Relaxed structures: F-43m AlP(110) on Pnma LaYO3(110)

6 cells of AlP(110) on 2 of LaYO3(110), with [001] along [1-10]; the film is strained by +1.2% and −4.5% in the plane and +1.7% along its normal. The learned potential PET-MAD placed the film on the substrate, for up to three pairs of terminations. DFT then relaxed up to 6 Å on each side of the interface, with the rest of the substrate held and the rest of the film rigid, and the same atoms of each slab alone.

The interface (60 Al, 32 La, 96 O, 60 P and 32 Y atoms), relaxed in r2SCAN+rVV10:
280
Lattice="0 10.437 0 -11.7352 0 0 0 0 53.76" pbc="T T F"
La -5.867 0.406 7.367
La 0.001 0.406 7.367
O -10.756 8.805 7.69
O -4.888 8.805 7.69
O -8.005 0.076 7.774
O -2.138 0.076 7.774
O -6.621 2.582 8.053
O -0.754 2.582 8.053
Y -8.62 2.029 8.745
Y -2.752 2.029 8.745
Y -11.678 7.206 8.783
Y -5.811 7.206 8.783
O -10.52 0.8 9.295
O -4.652 0.8 9.295
La -9.005 9.196 9.526
La -3.137 9.196 9.526
O -9.538 3.803 9.633
O -3.67 3.803 9.633
O -6.785 5.612 9.945
O -0.917 5.612 9.945
O -9.985 7.033 10.007
O -4.117 7.033 10.007
La -11.731 3.44 10.098
La -5.863 3.44 10.098
O -6.683 8.65 10.115
O -0.816 8.65 10.115
O -7.7 1.315 10.532
O -1.833 1.315 10.532
Y -8.749 5.399 10.996
Y -2.882 5.399 10.996
Y -5.873 0.146 11.161
Y -0.006 0.146 11.161
O -9.935 9.455 11.718
O -4.068 9.455 11.718
O -10.996 2.078 12.07
O -5.128 2.078 12.07
La -11.634 7.219 12.124
La -5.766 7.219 12.124
O -7.69 3.841 12.291
O -1.823 3.841 12.291
O -10.533 5.166 12.426
O -4.665 5.166 12.426
La -8.722 1.761 12.613
La -2.854 1.761 12.613
O -8.036 6.891 12.635
O -2.169 6.891 12.635
O -6.994 10.002 12.951
O -1.126 10.002 12.951
Y -5.868 3.62 13.568
Y 0 3.62 13.568
Y -8.801 8.839 13.568
Y -2.934 8.839 13.568
O -10.609 7.676 14.185
O -4.741 7.676 14.185
O -9.565 0.339 14.507
O -3.697 0.339 14.507
La -8.895 5.522 14.557
La -3.027 5.522 14.557
O -6.994 2.061 14.739
O -1.126 2.061 14.739
O -9.928 3.412 14.867
O -4.06 3.412 14.867
La -5.961 10.388 15.049
La -0.093 10.388 15.049
O -6.631 5.134 15.099
O -0.764 5.134 15.099
O -7.675 8.234 15.421
O -1.808 8.234 15.421
Y -8.801 1.853 16.038
Y -2.934 1.853 16.038
Y -5.868 7.071 16.038
Y 0 7.071 16.038
O -9.928 5.908 16.655
O -4.06 5.908 16.655
La -11.642 3.754 17.027
La -5.774 3.754 17.027
O -10.971 9.008 16.977
O -5.104 9.008 16.977
O -7.675 0.294 17.208
O -1.808 0.294 17.208
O -10.609 1.644 17.337
O -4.741 1.644 17.337
La -8.708 8.621 17.518
La -2.841 8.621 17.518
O -8.038 3.366 17.569
O -2.17 3.366 17.569
O -6.994 6.466 17.891
O -1.126 6.466 17.891
Y -5.868 0.085 18.508
Y 0 0.085 18.508
Y -8.801 5.303 18.508
Y -2.934 5.303 18.508
O -10.609 4.141 19.124
O -4.741 4.141 19.124
O -9.565 7.24 19.447
O -3.697 7.24 19.447
La -8.895 1.986 19.497
La -3.027 1.986 19.497
O -6.994 8.963 19.678
O -1.126 8.963 19.678
O -9.928 10.313 19.807
O -4.06 10.313 19.807
O -6.631 1.599 20.038
O -0.764 1.599 20.038
La -5.961 6.853 19.988
La -0.093 6.853 19.988
O -7.675 4.698 20.361
O -1.808 4.698 20.361
Y -5.868 3.536 20.978
Y 0 3.536 20.978
Y -8.801 8.754 20.978
Y -2.934 8.754 20.978
O -10.01 2.273 21.615
O -4.1 2.359 21.659
O -10.946 5.456 21.934
La -11.698 0.138 22.044
La -5.77 0.198 22.003
O -5.152 5.459 21.982
O -7.592 7.236 22.126
O -1.753 7.226 22.102
O -10.616 8.545 22.172
O -4.755 8.555 22.253
O -2.244 10.387 22.401
La -8.657 5.178 22.48
La -2.863 5.18 22.452
O -8.08 10.252 22.545
O -6.968 2.839 22.784
O -1.13 2.978 22.84
Y -8.788 1.774 23.337
Y -2.923 1.84 23.44
Y -11.652 6.984 23.461
Y -5.881 7.049 23.577
O -4.555 0.392 24.192
O -0.643 8.897 24.245
La -2.975 8.914 24.282
O -3.841 6.781 24.442
O -9.426 3.633 24.49
O -3.572 3.818 24.517
O -7.079 5.433 24.519
O -9.685 6.734 24.5
La -8.851 8.937 24.548
O -10.428 0.835 24.636
O -1.141 5.473 24.559
La -5.95 3.375 24.859
La -0.151 3.395 24.945
O -6.636 8.68 24.973
O -7.545 1.171 25.211
O -1.561 1.373 25.232
Y -2.881 5.458 25.841
Y -8.786 5.296 25.884
Y -0.212 10.095 25.892
Y -5.876 0.083 25.996
O -4.953 2.012 26.41
O -2.293 9.168 26.647
La -9.105 1.943 26.695
O -10.061 9.176 26.696
O -7.334 3.638 26.89
O -1.88 3.814 27.038
O -10.345 3.883 26.982
La -2.89 1.79 27.093
P -4.436 5.526 28.319
Al -6.616 4.363 28.366
P -0.501 6.104 28.446
Al -2.262 9.241 28.418
Al -10.111 9.371 28.451
P -0.359 0.335 28.592
Al -10.406 4.665 28.572
P -8.361 5.944 28.574
P -8.069 0.148 28.652
Al -2.199 4.558 28.653
P -4.389 10.348 28.686
Al -6.3 9.383 29.325
Al -4.437 1.582 30.432
P -2.414 2.903 30.379
P -10.237 2.997 30.367
P -6.346 2.982 30.358
Al -4.316 6.645 30.411
Al -8.262 1.641 30.509
Al -0.419 1.618 30.518
P -2.443 8.09 30.505
Al -0.449 6.892 30.593
P -10.252 8.225 30.556
Al -8.403 6.823 30.67
P -6.305 7.831 30.897
Al -6.316 4.166 32.437
P -8.283 0.337 32.48
P -0.494 0.321 32.488
P -4.379 0.357 32.461
Al -2.415 4.148 32.455
Al -10.254 4.153 32.461
P -8.307 5.436 32.547
P -4.346 5.46 32.475
P -0.462 5.478 32.488
Al -2.455 9.421 32.455
Al -10.254 9.479 32.512
Al -6.314 9.468 32.575
Al -8.291 1.588 34.456
Al -4.38 1.588 34.456
Al -0.468 1.588 34.456
P -10.247 2.896 34.456
P -6.335 2.896 34.456
P -2.423 2.896 34.456
Al -8.291 6.806 34.456
Al -4.38 6.806 34.456
Al -0.468 6.806 34.456
P -10.247 8.114 34.456
P -6.335 8.114 34.456
P -2.423 8.114 34.456
P -8.291 0.286 36.42
P -4.379 0.286 36.42
P -0.468 0.286 36.42
Al -10.247 4.197 36.42
Al -6.335 4.197 36.42
Al -2.424 4.197 36.42
P -8.291 5.505 36.42
P -4.379 5.505 36.42
P -0.468 5.505 36.42
Al -10.247 9.415 36.42
Al -6.335 9.415 36.42
Al -2.424 9.415 36.42
Al -8.291 1.588 38.385
Al -4.38 1.588 38.385
Al -0.468 1.588 38.385
P -10.247 2.896 38.384
P -6.335 2.896 38.384
P -2.423 2.896 38.384
Al -8.291 6.806 38.385
Al -4.38 6.806 38.385
Al -0.468 6.806 38.385
P -10.247 8.114 38.384
P -6.335 8.114 38.384
P -2.423 8.114 38.384
P -8.291 0.286 40.349
P -4.379 0.286 40.349
P -0.468 0.286 40.349
Al -10.247 4.197 40.349
Al -6.335 4.197 40.349
Al -2.424 4.197 40.349
P -8.291 5.505 40.349
P -4.379 5.505 40.349
P -0.468 5.505 40.349
Al -10.247 9.415 40.349
Al -6.335 9.415 40.349
Al -2.424 9.415 40.349
Al -8.291 1.606 42.285
Al -4.379 1.606 42.285
Al -0.468 1.606 42.285
P -10.248 2.921 42.33
P -6.336 2.921 42.33
P -2.424 2.921 42.33
Al -8.291 6.824 42.285
Al -4.379 6.824 42.285
Al -0.468 6.824 42.285
P -10.248 8.139 42.33
P -6.336 8.139 42.33
P -2.424 8.139 42.33
P -8.294 0.285 44.246
P -4.382 0.285 44.246
P -0.47 0.285 44.246
P -8.294 5.504 44.246
P -4.382 5.504 44.246
P -0.47 5.504 44.246
Al -10.249 4.192 44.355
Al -6.337 4.192 44.355
Al -2.425 4.192 44.355
Al -10.249 9.41 44.355
Al -6.337 9.41 44.355
Al -2.425 9.41 44.355
Al -8.295 1.987 45.823
Al -4.383 1.987 45.823
Al -0.472 1.987 45.823
Al -8.295 7.205 45.823
Al -4.383 7.205 45.823
Al -0.472 7.205 45.823
P -10.251 3.06 46.427
P -6.34 3.06 46.427
P -2.428 3.06 46.427
P -10.251 8.278 46.427
P -6.34 8.278 46.427
P -2.428 8.278 46.427

The strained slab of F-43m AlP(110) alone (60 Al and 60 P atoms), relaxed in r2SCAN+rVV10:
120
Lattice="0 10.437 0 -11.7352 0 0 0 0 32" pbc="T T F"
P -8.297 0.436 6.955
P -4.386 0.436 6.955
P -0.474 0.436 6.955
P -8.298 5.654 6.955
P -4.386 5.654 6.955
P -0.474 5.654 6.955
Al -10.254 4.571 7.555
Al -6.342 4.572 7.555
Al -2.43 4.572 7.555
Al -10.253 9.79 7.555
Al -6.342 9.79 7.555
Al -2.43 9.79 7.555
Al -8.297 1.56 9.033
Al -4.385 1.56 9.033
Al -0.473 1.56 9.033
Al -8.297 6.779 9.033
Al -4.385 6.779 9.033
Al -0.473 6.779 9.033
P -10.253 2.878 9.143
P -6.341 2.878 9.143
P -2.429 2.878 9.143
P -10.253 8.097 9.143
P -6.341 8.097 9.143
P -2.429 8.097 9.143
P -8.297 0.298 11.063
P -4.385 0.298 11.063
P -0.473 0.298 11.063
Al -10.253 4.196 11.111
Al -6.341 4.196 11.111
Al -2.429 4.196 11.111
P -8.297 5.516 11.063
P -4.385 5.516 11.063
P -0.473 5.516 11.063
Al -10.253 9.414 11.111
Al -6.341 9.414 11.111
Al -2.429 9.414 11.111
Al -8.297 1.571 13.055
Al -4.386 1.571 13.055
Al -0.474 1.571 13.055
P -10.253 2.879 13.055
P -6.341 2.879 13.055
P -2.429 2.879 13.055
Al -8.297 6.789 13.055
Al -4.386 6.789 13.055
Al -0.474 6.789 13.055
P -10.253 8.097 13.055
P -6.341 8.097 13.055
P -2.429 8.097 13.055
P -8.297 0.27 15.019
P -4.385 0.27 15.019
P -0.474 0.27 15.019
Al -10.253 4.18 15.019
Al -6.341 4.18 15.019
Al -2.43 4.18 15.019
P -8.297 5.488 15.019
P -4.385 5.488 15.019
P -0.474 5.488 15.019
Al -10.253 9.398 15.019
Al -6.341 9.398 15.019
Al -2.43 9.398 15.019
Al -8.297 1.571 16.984
Al -4.386 1.571 16.984
Al -0.474 1.571 16.984
P -10.253 2.879 16.983
P -6.341 2.879 16.983
P -2.429 2.879 16.983
Al -8.297 6.789 16.984
Al -4.386 6.789 16.984
Al -0.474 6.789 16.984
P -10.253 8.097 16.983
P -6.341 8.097 16.983
P -2.429 8.097 16.983
P -8.297 0.27 18.948
P -4.385 0.27 18.948
P -0.474 0.27 18.948
Al -10.253 4.18 18.948
Al -6.341 4.18 18.948
Al -2.43 4.18 18.948
P -8.297 5.488 18.948
P -4.385 5.488 18.948
P -0.474 5.488 18.948
Al -10.253 9.398 18.948
Al -6.341 9.398 18.948
Al -2.43 9.398 18.948
Al -8.297 1.589 20.884
Al -4.385 1.589 20.884
Al -0.474 1.589 20.884
P -10.254 2.904 20.929
P -6.342 2.904 20.929
P -2.43 2.904 20.929
Al -8.297 6.807 20.884
Al -4.385 6.807 20.884
Al -0.474 6.807 20.884
P -10.254 8.122 20.929
P -6.342 8.122 20.929
P -2.43 8.122 20.929
P -8.3 0.268 22.846
P -4.388 0.268 22.846
P -0.476 0.268 22.846
P -8.3 5.487 22.846
P -4.388 5.487 22.846
P -0.476 5.487 22.846
Al -10.255 4.175 22.954
Al -6.343 4.175 22.954
Al -2.431 4.175 22.954
Al -10.255 9.393 22.954
Al -6.343 9.393 22.954
Al -2.431 9.393 22.954
Al -8.301 1.97 24.422
Al -4.389 1.97 24.422
Al -0.478 1.97 24.422
Al -8.301 7.188 24.422
Al -4.389 7.188 24.422
Al -0.478 7.188 24.422
P -10.257 3.043 25.026
P -6.346 3.043 25.026
P -2.434 3.043 25.026
P -10.257 8.261 25.026
P -6.346 8.261 25.026
P -2.434 8.261 25.026
